Relaxed surfaces of AlP (P42/mnm)

Miller indices refer to the conventional cell with roughly a = 6.7 Å, c = 3.9 Å. A slab's termination, or an adsorbate's site, needn't be the most stable one. Unless it was free, the lattice is the bulk crystal's, which may come from another functional.

A (100) slab (8 Al and 8 P atoms), relaxed in r2SCAN:
16
Lattice="3.8981 0 0 0 6.6435 0 0 0 24.92" pbc="T T F"
P 0 2.003 6.982
Al 0 4.165 7.601
P 1.949 5.418 7.859
Al 1.949 1.227 8.023
Al 1.949 5.498 10.273
P 1.949 1.211 10.442
P 0 4.517 11.162
Al 0 2.135 11.361
Al 0 4.509 13.559
P 0 2.126 13.758
P 1.949 5.433 14.478
Al 1.949 1.145 14.647
Al 1.949 5.417 16.897
P 1.949 1.226 17.061
Al 0 2.478 17.319
P 0 4.64 17.938

A (301) slab (24 Al and 24 P atoms), relaxed in r2SCAN:
48
Lattice="6.6435 0 0 0 13.4496 0 0 0 23.7838" pbc="T T F"
P 1.257 5.589 6.852
P 2.064 12.314 6.852
P 5.46 1.184 7.043
P 4.505 7.909 7.043
Al 5.735 6.032 7.473
Al 4.23 12.757 7.473
Al 0.99 0.716 7.65
Al 2.332 7.441 7.65
P 2.112 2.349 8.878
Al 4.518 2.253 8.907
Al 5.447 8.978 8.907
P 1.21 9.074 8.878
Al 1.149 4.508 8.955
Al 2.172 11.233 8.955
P 5.396 4.443 9.172
P 4.57 11.168 9.172
P 2.08 5.756 10.759
P 1.242 12.481 10.759
Al 4.463 5.69 10.943
Al 5.502 12.414 10.943
P 4.586 1.132 11.041
Al 2.206 1.191 10.973
Al 1.116 7.916 10.973
P 5.38 7.857 11.041
P 1.264 2.419 12.743
P 2.058 9.144 12.743
Al 5.527 2.36 12.811
Al 2.18 4.586 12.841
Al 4.438 9.085 12.811
Al 1.142 11.311 12.841
P 4.564 4.519 13.025
P 5.402 11.244 13.025
P 1.248 5.833 14.612
P 2.074 12.558 14.612
Al 5.494 5.768 14.829
Al 4.471 12.493 14.829
P 5.433 1.202 14.905
Al 1.196 1.298 14.876
P 4.532 7.927 14.905
Al 2.126 8.022 14.876
Al 4.311 2.835 16.133
Al 5.654 9.56 16.133
Al 0.908 4.243 16.31
Al 2.413 10.968 16.31
P 2.138 2.367 16.741
P 1.184 9.092 16.741
P 5.386 4.687 16.932
P 4.579 11.412 16.932

A (201) slab (20 Al and 20 P atoms), relaxed in r2SCAN:
40
Lattice="6.6435 0 0 0 10.2429 0 0 0 25.9257" pbc="T T F"
P 1.287 8.118 6.847
P 4.517 0.14 7.472
Al 5.777 8.481 7.533
Al 2.342 9.8 7.974
P 2.004 4.464 8.058
Al 4.146 4.712 8.699
Al 1.251 6.588 8.676
P 5.47 6.595 8.904
Al 5.449 0.839 9.507
P 1.211 0.944 9.467
Al 2.131 3.067 9.963
P 4.543 2.935 10.159
P 2.1 7.562 10.7
Al 4.484 7.49 10.879
Al 1.146 9.649 11.3
P 5.409 9.587 11.403
P 1.224 3.921 11.976
Al 5.49 3.831 12.126
Al 2.162 6.012 12.533
P 4.544 5.922 12.667
P 2.1 0.296 13.259
Al 4.482 0.205 13.392
Al 1.153 2.386 13.799
P 5.419 2.296 13.95
P 1.235 6.873 14.522
Al 5.498 6.811 14.625
Al 2.159 8.97 15.047
P 4.544 8.898 15.226
P 2.101 3.282 15.766
Al 4.512 3.15 15.963
Al 1.194 5.378 16.419
P 5.432 5.273 16.458
P 1.174 9.865 17.022
Al 2.497 1.505 17.226
Al 5.393 9.872 17.25
P 4.639 1.754 17.868
Al 4.301 6.66 17.952
Al 0.867 7.979 18.393
P 2.126 6.078 18.454
P 5.356 8.342 19.078
